Relaxed structures from a DFT study of Mn on Ru's site at the antiphase boundary on (110) in RuAl (Pm-3m)

They can include metastable forms and reference structures, such as a clean host or a free molecule. Learned potentials proposed many of the starting structures, and made any amorphous part.

A guest at one site (Al66MnRu65, net moment 3.1 μB), relaxed in r2SCAN:
132
Lattice="0 8.4377 0 -8.9495 0 0 -1.4916 0.5593 23.3739" pbc="T T T"
Mn -8.941 1.813 0.944
Ru -6.047 1.813 0.947
Ru -2.882 1.814 0.944
Al -4.467 3.883 0.944
Al -7.402 3.997 0.944
Al -1.529 3.998 0.944
Ru -8.94 6.032 0.947
Ru -5.913 6.032 0.946
Ru -3.017 6.031 0.947
Al -7.403 8.068 0.944
Al -1.53 8.068 0.944
Al -4.466 8.183 0.943
Al -4.464 1.815 3.044
Ru -8.939 3.869 3
Ru -8.939 8.196 2.999
Al -7.403 1.815 3.136
Al -1.528 1.815 3.135
Ru -5.954 3.925 3.054
Ru -2.975 3.925 3.054
Al -7.456 6.034 3.055
Al -4.465 6.034 3.084
Al -1.473 6.034 3.055
Ru -5.954 8.142 3.054
Ru -2.975 8.141 3.054
Ru -8.94 1.817 5.176
Ru -5.936 1.817 5.187
Ru -2.994 1.817 5.187
Al -7.455 3.923 5.156
Al -4.465 3.936 5.165
Al -1.476 3.923 5.156
Ru -8.94 6.036 5.159
Ru -5.965 6.036 5.17
Ru -2.964 6.036 5.169
Al -7.455 8.145 5.156
Al -4.465 8.131 5.166
Al -1.476 8.145 5.156
Al -7.452 1.807 7.264
Al -4.466 1.808 7.284
Al -1.481 1.807 7.264
Ru -8.941 3.92 7.283
Ru -5.959 3.919 7.283
Ru -2.974 3.919 7.283
Al -7.454 6.026 7.259
Al -4.466 6.026 7.259
Al -1.478 6.026 7.259
Ru -8.941 8.135 7.283
Ru -5.959 8.136 7.284
Ru -2.974 8.137 7.284
Al -7.449 3.952 9.319
Al -4.465 3.953 9.319
Al -1.481 3.952 9.318
Al -7.449 8.17 9.319
Al -4.465 8.169 9.32
Al -1.48 8.17 9.319
Ru -8.94 1.83 9.48
Ru -5.957 1.829 9.482
Ru -2.972 1.829 9.481
Ru -8.939 6.048 9.48
Ru -5.956 6.048 9.478
Ru -2.972 6.047 9.477
Ru -7.454 2.362 11.576
Ru -4.471 2.363 11.576
Ru -1.488 2.362 11.576
Ru -7.454 6.581 11.576
Ru -4.472 6.581 11.574
Ru -1.487 6.581 11.575
Al -8.945 4.458 11.732
Al -5.962 4.459 11.732
Al -2.98 4.459 11.731
Al -8.945 8.676 11.732
Al -5.962 8.677 11.733
Al -2.98 8.676 11.732
Al -8.945 2.382 13.789
Al -5.961 2.383 13.791
Al -2.976 2.382 13.789
Ru -7.452 4.491 13.769
Ru -4.469 4.491 13.769
Ru -1.486 4.491 13.768
Al -8.943 6.601 13.791
Al -5.96 6.601 13.792
Al -2.979 6.601 13.79
Ru -7.453 8.709 13.769
Ru -4.469 8.71 13.769
Ru -1.486 8.708 13.768
Ru -7.456 2.374 15.881
Ru -4.467 2.374 15.881
Ru -1.487 2.374 15.884
Al -8.946 4.486 15.886
Al -5.961 4.485 15.886
Al -2.977 4.486 15.886
Ru -7.453 6.593 15.888
Ru -4.471 6.593 15.887
Ru -1.487 6.593 15.882
Al -8.946 8.704 15.886
Al -5.962 8.705 15.886
Al -2.977 8.704 15.886
Al -8.948 2.375 17.984
Al -5.962 2.375 17.964
Al -2.976 2.375 17.984
Ru -7.456 4.486 17.999
Ru -4.469 4.487 17.999
Ru -1.488 4.488 17.999
Al -8.95 6.594 17.99
Al -5.962 6.594 17.993
Al -2.973 6.594 17.99
Ru -7.455 8.703 17.999
Ru -4.47 8.703 17.999
Ru -1.487 8.701 17.999
Ru -7.433 2.378 20.075
Ru -4.491 2.378 20.076
Ru -1.486 2.378 20.089
Al -8.951 4.485 20.116
Al -5.961 4.499 20.106
Al -2.971 4.484 20.115
Ru -7.463 6.597 20.095
Ru -4.46 6.597 20.095
Ru -1.487 6.597 20.105
Al -8.951 8.707 20.116
Al -5.961 8.692 20.106
Al -2.97 8.707 20.115
Al -8.895 2.375 22.134
Al -3.023 2.375 22.131
Al -5.96 2.375 22.224
Ru -7.449 4.486 22.208
Ru -4.47 4.486 22.209
Al -8.952 6.594 22.214
Al -5.959 6.594 22.186
Al -2.967 6.594 22.215
Ru -7.449 8.701 22.208
Ru -4.469 8.702 22.208
Ru -1.485 4.431 22.262
Ru -1.485 8.756 22.263

A guest at one site (Al66MnRu65, net moment 2.7 μB), relaxed in r2SCAN:
132
Lattice="0 8.4377 0 -8.9495 0 0 -1.4916 0.5593 23.3739" pbc="T T T"
Ru -8.94 1.815 0.943
Ru -5.96 1.814 0.942
Ru -2.971 1.814 0.943
Al -7.452 3.925 0.949
Al -4.466 3.924 0.946
Al -1.48 3.925 0.949
Ru -8.94 6.033 0.944
Ru -5.956 6.032 0.947
Ru -2.974 6.033 0.947
Al -7.452 8.143 0.946
Al -4.466 8.144 0.945
Al -1.479 8.143 0.945
Al -4.465 1.818 3.039
Ru -5.958 8.147 3.05
Ru -2.969 8.147 3.049
Al -7.455 1.82 3.055
Al -1.474 1.82 3.055
Ru -8.939 3.931 3.06
Ru -5.956 3.928 3.054
Ru -2.972 3.928 3.054
Al -7.452 6.037 3.06
Al -4.464 6.039 3.061
Al -1.478 6.037 3.059
Ru -8.939 8.144 3.055
Ru -5.946 1.824 5.141
Ru -2.984 1.824 5.141
Ru -8.939 1.822 5.17
Al -7.453 3.929 5.177
Al -4.465 3.938 5.169
Al -1.477 3.928 5.178
Ru -8.94 6.045 5.173
Ru -5.963 6.041 5.162
Ru -2.965 6.041 5.162
Al -4.465 8.141 5.157
Al -7.451 8.151 5.172
Al -1.478 8.152 5.171
Al -7.41 1.813 7.209
Al -4.466 1.812 7.242
Al -1.52 1.814 7.209
Al -4.466 6.028 7.249
Ru -5.958 3.924 7.287
Ru -2.974 3.923 7.286
Al -7.454 6.033 7.264
Al -1.477 6.033 7.265
Ru -5.952 8.139 7.274
Ru -2.979 8.139 7.274
Ru -8.941 8.178 7.346
Ru -8.94 3.892 7.351
Al -4.464 3.944 9.316
Al -7.387 8.124 9.326
Al -1.542 8.123 9.325
Al -4.464 8.195 9.319
Ru -5.976 1.835 9.449
Ru -2.953 1.834 9.446
Mn -8.94 1.872 9.448
Al -7.409 4.018 9.353
Al -1.521 4.017 9.353
Ru -8.939 6.068 9.486
Ru -5.926 6.055 9.478
Ru -3.001 6.054 9.48
Ru -7.449 2.347 11.543
Ru -1.493 2.346 11.542
Ru -4.473 2.351 11.557
Ru -7.46 6.582 11.585
Ru -4.471 6.581 11.58
Ru -1.482 6.583 11.586
Al -8.946 4.435 11.721
Al -5.959 4.459 11.736
Al -2.983 4.457 11.736
Al -5.965 8.671 11.737
Al -2.978 8.673 11.737
Al -8.945 8.682 11.769
Al -8.947 2.372 13.773
Al -5.966 2.374 13.775
Al -2.971 2.375 13.775
Ru -7.455 4.484 13.763
Ru -4.47 4.48 13.767
Ru -1.484 4.485 13.764
Al -8.944 6.593 13.798
Al -5.959 6.594 13.795
Al -2.981 6.593 13.797
Ru -7.45 8.699 13.781
Ru -4.469 8.705 13.772
Ru -1.489 8.698 13.781
Ru -7.454 2.369 15.879
Ru -4.471 2.368 15.879
Ru -1.487 2.369 15.881
Al -8.945 4.477 15.885
Al -5.964 4.478 15.883
Al -2.977 4.478 15.883
Ru -7.454 6.584 15.892
Ru -4.472 6.584 15.889
Ru -1.487 6.584 15.892
Al -8.945 8.699 15.891
Al -5.96 8.698 15.89
Al -2.981 8.697 15.891
Al -8.944 2.371 17.987
Al -5.963 2.371 17.986
Al -2.979 2.37 17.987
Ru -7.454 4.48 17.999
Ru -4.471 4.48 17.997
Ru -1.489 4.48 17.999
Al -8.945 6.589 17.994
Al -5.962 6.59 17.993
Al -2.98 6.59 17.992
Ru -7.454 8.7 18
Ru -4.472 8.7 18.001
Ru -1.487 8.7 18
Ru -7.453 2.376 20.101
Ru -4.47 2.376 20.1
Ru -1.487 2.376 20.1
Al -8.944 4.484 20.107
Al -5.961 4.484 20.107
Al -2.979 4.484 20.106
Ru -7.453 6.594 20.104
Ru -4.47 6.594 20.103
Ru -1.487 6.594 20.103
Al -8.944 8.703 20.106
Al -5.961 8.703 20.108
Al -2.978 8.703 20.106
Al -8.944 2.375 22.208
Al -5.959 2.374 22.209
Al -2.975 2.374 22.208
Ru -7.452 4.484 22.214
Ru -4.467 4.484 22.214
Ru -1.485 4.485 22.213
Al -8.942 6.593 22.211
Al -5.959 6.593 22.212
Al -2.977 6.593 22.211
Ru -7.452 8.703 22.213
Ru -4.467 8.703 22.213
Ru -1.484 8.702 22.211

A guest at one site (Al66MnRu65, net moment 3.4 μB), relaxed in r2SCAN:
132
Lattice="0 8.4377 0 -8.9495 0 0 -1.4916 0.5593 23.3739" pbc="T T T"
Ru -8.939 1.818 0.948
Ru -5.958 1.815 0.946
Ru -2.972 1.816 0.946
Al -7.454 3.926 0.946
Al -4.466 3.925 0.947
Al -1.477 3.926 0.946
Ru -8.94 6.031 0.949
Ru -5.957 6.033 0.947
Ru -2.972 6.032 0.947
Al -7.454 8.144 0.936
Al -4.465 8.144 0.909
Al -1.478 8.144 0.936
Ru -5.966 3.929 3.046
Ru -2.963 3.929 3.046
Ru -8.939 8.147 3.039
Ru -5.932 8.147 3.016
Ru -2.996 8.147 3.017
Al -7.454 1.817 3.068
Al -4.465 1.834 3.059
Al -1.475 1.817 3.068
Ru -8.938 3.928 3.062
Al -7.454 6.04 3.07
Al -4.465 6.024 3.062
Al -1.475 6.04 3.07
Al -4.465 3.93 5.148
Al -1.542 8.15 5.074
Al -7.388 8.15 5.073
Ru -8.94 1.762 5.226
Ru -5.954 1.824 5.162
Ru -2.975 1.824 5.162
Al -7.456 3.93 5.167
Al -1.474 3.93 5.167
Ru -5.955 6.041 5.166
Ru -2.975 6.041 5.166
Ru -8.94 6.103 5.228
Al -4.466 8.148 5.166
Mn -8.94 8.147 7.241
Al -4.466 1.788 7.252
Al -7.397 1.883 7.26
Al -1.534 1.883 7.26
Ru -8.941 3.922 7.293
Ru -5.931 3.925 7.286
Ru -3.001 3.925 7.286
Al -7.405 5.966 7.264
Al -1.527 5.966 7.264
Al -4.466 6.057 7.258
Ru -6.038 8.141 7.285
Ru -2.893 8.141 7.284
Al -7.446 3.955 9.323
Al -4.464 3.965 9.336
Al -1.482 3.955 9.323
Al -4.464 8.171 9.298
Ru -8.937 1.788 9.427
Ru -8.938 6.097 9.434
Al -7.407 8.184 9.403
Al -1.521 8.184 9.404
Ru -5.947 1.835 9.475
Ru -2.978 1.835 9.475
Ru -5.956 6.054 9.478
Ru -2.971 6.055 9.478
Ru -7.46 2.354 11.557
Ru -4.472 2.358 11.57
Ru -1.484 2.355 11.559
Ru -7.456 6.577 11.574
Ru -4.472 6.567 11.576
Ru -1.489 6.577 11.576
Al -8.947 4.461 11.734
Al -5.968 4.451 11.736
Al -2.975 4.451 11.736
Al -8.947 8.674 11.745
Al -5.953 8.672 11.749
Al -2.989 8.672 11.749
Al -8.944 2.376 13.788
Al -5.966 2.377 13.789
Al -2.974 2.376 13.789
Ru -7.454 4.484 13.769
Ru -4.47 4.481 13.768
Ru -1.486 4.484 13.77
Al -8.945 6.595 13.795
Al -5.961 6.593 13.795
Al -2.979 6.593 13.795
Ru -7.453 8.703 13.774
Ru -4.47 8.704 13.776
Ru -1.486 8.703 13.774
Ru -7.454 2.368 15.887
Ru -4.471 2.367 15.885
Ru -1.487 2.368 15.887
Al -8.945 4.479 15.888
Al -5.961 4.479 15.885
Al -2.98 4.479 15.886
Ru -7.454 6.585 15.889
Ru -4.471 6.586 15.889
Ru -1.488 6.585 15.89
Al -8.944 8.698 15.889
Al -5.964 8.698 15.89
Al -2.978 8.698 15.89
Al -8.945 2.372 17.992
Al -5.962 2.371 17.992
Al -2.98 2.371 17.991
Ru -7.453 4.481 17.999
Ru -4.472 4.481 17.999
Ru -1.489 4.481 17.999
Al -8.945 6.59 17.993
Al -5.963 6.59 17.993
Al -2.98 6.59 17.993
Ru -7.454 8.7 18
Ru -4.472 8.7 17.999
Ru -1.488 8.7 17.999
Ru -7.454 2.376 20.104
Ru -4.47 2.376 20.104
Ru -1.487 2.377 20.103
Al -8.943 4.484 20.105
Al -5.961 4.484 20.107
Al -2.98 4.484 20.105
Ru -7.454 6.595 20.105
Ru -4.47 6.595 20.105
Ru -1.487 6.593 20.103
Al -8.946 8.703 20.101
Al -5.961 8.703 20.103
Al -2.976 8.703 20.101
Al -8.944 2.375 22.213
Al -5.959 2.374 22.212
Al -2.974 2.375 22.213
Ru -7.451 4.484 22.213
Ru -4.468 4.484 22.213
Ru -1.485 4.484 22.207
Al -8.944 6.593 22.214
Al -5.959 6.594 22.213
Al -2.975 6.593 22.214
Ru -7.455 8.703 22.204
Ru -4.463 8.703 22.203
Ru -1.484 8.703 22.206

A guest at one site (Al66MnRu65, net moment 3.3 μB), relaxed in r2SCAN:
132
Lattice="0 8.4377 0 -8.9495 0 0 -1.4916 0.5593 23.3739" pbc="T T T"
Ru -8.939 1.814 0.933
Ru -5.935 1.813 0.917
Ru -2.995 1.813 0.918
Al -4.466 3.937 0.944
Ru -5.967 6.032 0.939
Ru -2.963 6.032 0.939
Al -4.466 8.13 0.944
Al -7.456 3.923 0.955
Al -1.475 3.922 0.954
Ru -8.94 6.033 0.952
Al -7.456 8.144 0.956
Al -1.475 8.145 0.956
Al -7.397 1.816 2.977
Al -1.531 1.815 2.977
Ru -5.954 3.927 3.048
Ru -2.974 3.926 3.048
Al -4.464 6.035 3.033
Ru -5.953 8.143 3.049
Ru -2.976 8.143 3.048
Al -4.466 1.817 3.069
Ru -8.939 3.869 3.108
Al -7.457 6.035 3.062
Al -1.472 6.036 3.062
Ru -8.939 8.201 3.108
Mn -8.941 1.818 5.163
Ru -6.047 1.818 5.166
Ru -2.882 1.818 5.165
Al -4.466 3.888 5.162
Al -7.398 4 5.163
Al -1.532 4 5.163
Ru -8.94 6.039 5.168
Ru -5.915 6.037 5.162
Ru -3.014 6.037 5.163
Al -7.397 8.071 5.163
Al -1.533 8.071 5.163
Al -4.465 8.181 5.164
Al -4.466 1.808 7.246
Ru -8.94 3.862 7.227
Ru -8.94 8.2 7.228
Al -7.396 1.81 7.336
Al -1.537 1.81 7.336
Ru -5.954 3.921 7.285
Ru -2.978 3.921 7.285
Al -7.454 6.029 7.252
Al -4.466 6.028 7.279
Al -1.478 6.029 7.252
Ru -5.956 8.138 7.287
Ru -2.976 8.138 7.287
Al -7.454 3.946 9.307
Al -1.475 3.946 9.307
Al -4.464 3.955 9.324
Al -7.457 8.164 9.309
Al -4.464 8.16 9.322
Al -1.471 8.164 9.309
Ru -8.94 1.827 9.482
Ru -5.944 1.828 9.499
Ru -2.984 1.828 9.5
Ru -8.939 6.036 9.463
Ru -5.965 6.044 9.481
Ru -2.963 6.044 9.481
Ru -7.452 2.36 11.582
Ru -4.472 2.362 11.594
Ru -1.489 2.359 11.584
Ru -7.457 6.579 11.572
Ru -4.472 6.575 11.575
Ru -1.488 6.579 11.573
Al -8.946 4.457 11.725
Al -5.965 4.455 11.733
Al -2.978 4.455 11.733
Al -8.946 8.676 11.733
Al -5.964 8.67 11.734
Al -2.979 8.67 11.734
Al -8.944 2.383 13.797
Al -5.964 2.383 13.799
Al -2.977 2.383 13.799
Ru -7.454 4.492 13.768
Ru -4.47 4.492 13.77
Ru -1.485 4.492 13.768
Al -8.944 6.602 13.793
Al -5.963 6.601 13.793
Al -2.977 6.601 13.793
Ru -7.453 8.709 13.77
Ru -4.47 8.709 13.769
Ru -1.486 8.709 13.77
Ru -7.455 2.373 15.89
Ru -4.47 2.373 15.889
Ru -1.487 2.373 15.89
Al -8.944 4.485 15.886
Al -5.963 4.485 15.886
Al -2.979 4.485 15.885
Ru -7.453 6.592 15.889
Ru -4.471 6.592 15.888
Ru -1.487 6.592 15.889
Al -8.944 8.704 15.886
Al -5.962 8.705 15.887
Al -2.979 8.704 15.886
Al -8.946 2.376 17.989
Al -5.962 2.376 17.99
Al -2.978 2.375 17.989
Ru -7.454 4.486 18
Ru -4.471 4.486 17.999
Ru -1.488 4.487 17.998
Al -8.944 6.594 17.991
Al -5.962 6.594 17.993
Al -2.98 6.595 17.991
Ru -7.454 8.704 18
Ru -4.471 8.704 18
Ru -1.488 8.703 17.999
Ru -7.456 2.379 20.097
Ru -4.467 2.379 20.096
Ru -1.487 2.379 20.099
Al -8.945 4.488 20.106
Al -5.961 4.487 20.107
Al -2.977 4.487 20.106
Ru -7.453 6.598 20.104
Ru -4.47 6.598 20.104
Ru -1.487 6.597 20.099
Al -8.945 8.705 20.107
Al -5.96 8.706 20.107
Al -2.976 8.706 20.107
Al -8.946 2.376 22.204
Al -5.958 2.376 22.183
Al -2.973 2.376 22.204
Ru -7.453 4.486 22.212
Ru -4.466 4.486 22.212
Ru -1.484 4.488 22.212
Al -8.947 6.595 22.212
Al -5.959 6.595 22.213
Al -2.971 6.595 22.212
Ru -7.452 8.703 22.212
Ru -4.465 8.702 22.212
Ru -1.484 8.701 22.212

A guest at one site (Al66MnRu65, net moment 3 μB), relaxed in r2SCAN:
132
Lattice="0 8.4377 0 -8.9495 0 0 -1.4916 0.5593 23.3739" pbc="T T T"
Ru -8.942 1.814 0.95
Ru -5.956 1.758 0.894
Ru -2.971 1.813 0.95
Al -7.439 3.923 0.942
Al -4.475 3.922 0.942
Ru -8.942 6.029 0.95
Ru -2.972 6.03 0.95
Ru -5.956 6.084 0.895
Al -1.482 8.142 0.931
Al -1.483 3.923 0.969
Al -7.497 8.141 1.022
Al -4.419 8.141 1.024
Al -7.44 1.813 3.048
Al -4.473 1.813 3.048
Al -7.441 6.036 3.048
Al -4.472 6.036 3.049
Al -1.481 1.829 3.057
Ru -8.928 3.924 3.06
Ru -5.956 3.924 3.05
Ru -2.983 3.924 3.06
Al -1.482 6.02 3.057
Ru -8.961 8.142 3.08
Ru -5.957 8.142 3.065
Ru -2.95 8.143 3.078
Ru -8.938 1.818 5.162
Ru -5.956 1.819 5.162
Ru -2.975 1.818 5.161
Al -7.443 3.924 5.167
Al -4.471 3.924 5.167
Al -1.482 3.924 5.164
Ru -8.939 6.035 5.161
Ru -5.957 6.033 5.162
Ru -2.974 6.034 5.162
Al -7.446 8.143 5.172
Al -4.468 8.143 5.171
Al -1.483 8.143 5.193
Al -7.448 1.808 7.257
Al -4.467 1.808 7.257
Al -1.483 1.807 7.257
Ru -8.942 3.918 7.283
Ru -5.957 3.918 7.288
Ru -2.974 3.918 7.283
Al -7.448 6.025 7.257
Al -4.467 6.025 7.257
Al -1.483 6.026 7.258
Ru -8.938 8.137 7.289
Ru -5.958 8.137 7.286
Ru -2.977 8.137 7.289
Al -7.449 3.951 9.321
Al -4.463 3.952 9.321
Al -1.482 3.951 9.319
Al -7.446 8.17 9.322
Al -4.466 8.17 9.323
Al -1.481 8.17 9.322
Ru -8.938 1.828 9.476
Ru -5.956 1.829 9.476
Ru -2.972 1.829 9.477
Ru -8.938 6.046 9.476
Ru -5.957 6.047 9.476
Ru -2.973 6.047 9.476
Ru -7.453 2.363 11.574
Ru -4.472 2.363 11.574
Ru -1.488 2.362 11.574
Ru -7.454 6.581 11.574
Ru -4.472 6.581 11.574
Ru -1.488 6.581 11.573
Al -8.947 4.458 11.729
Al -5.961 4.459 11.729
Al -2.979 4.458 11.731
Al -8.944 8.677 11.727
Al -5.964 8.677 11.727
Al -2.98 8.677 11.728
Al -8.943 2.384 13.793
Al -5.963 2.384 13.793
Al -2.978 2.383 13.792
Ru -7.453 4.491 13.762
Ru -4.469 4.491 13.767
Ru -1.487 4.491 13.767
Al -8.943 6.602 13.792
Al -5.962 6.602 13.793
Al -2.978 6.603 13.792
Ru -7.453 8.71 13.764
Ru -4.472 8.71 13.761
Ru -1.484 8.71 13.761
Ru -7.453 2.376 15.888
Ru -4.472 2.375 15.888
Ru -1.486 2.375 15.888
Al -8.939 4.485 15.883
Al -5.967 4.485 15.883
Al -2.979 4.486 15.886
Ru -7.454 6.59 15.888
Ru -4.472 6.592 15.888
Ru -1.486 6.591 15.888
Al -8.942 8.705 15.878
Al -5.965 8.704 15.878
Al -2.978 8.704 15.857
Al -8.938 2.373 18.001
Al -5.97 2.374 18.002
Al -2.979 2.39 17.993
Ru -7.454 4.486 18
Ru -4.482 4.486 17.99
Ru -1.477 4.486 17.99
Al -8.937 6.597 18.002
Al -5.97 6.597 18.002
Al -2.979 6.581 17.993
Ru -7.454 8.705 17.985
Ru -4.449 8.705 17.97
Ru -1.51 8.704 17.972
Al -8.991 8.706 20.026
Al -5.913 8.706 20.028
Ru -4.468 2.38 20.1
Ru -1.489 2.38 20.1
Al -8.935 4.487 20.108
Al -5.971 4.487 20.108
Al -2.977 4.487 20.081
Ru -4.468 6.595 20.1
Ru -1.489 6.596 20.1
Al -2.979 8.705 20.119
Ru -7.454 2.325 20.155
Ru -7.454 6.651 20.156
Al -2.976 2.337 22.212
Al -8.99 2.448 22.212
Al -5.912 2.448 22.211
Ru -7.451 4.484 22.212
Ru -4.427 4.485 22.211
Ru -1.525 4.484 22.212
Al -8.99 6.521 22.212
Al -5.912 6.521 22.212
Al -2.976 6.632 22.212
Ru -10.346 8.703 22.211
Mn -7.451 8.703 22.212
Ru -4.556 8.703 22.213
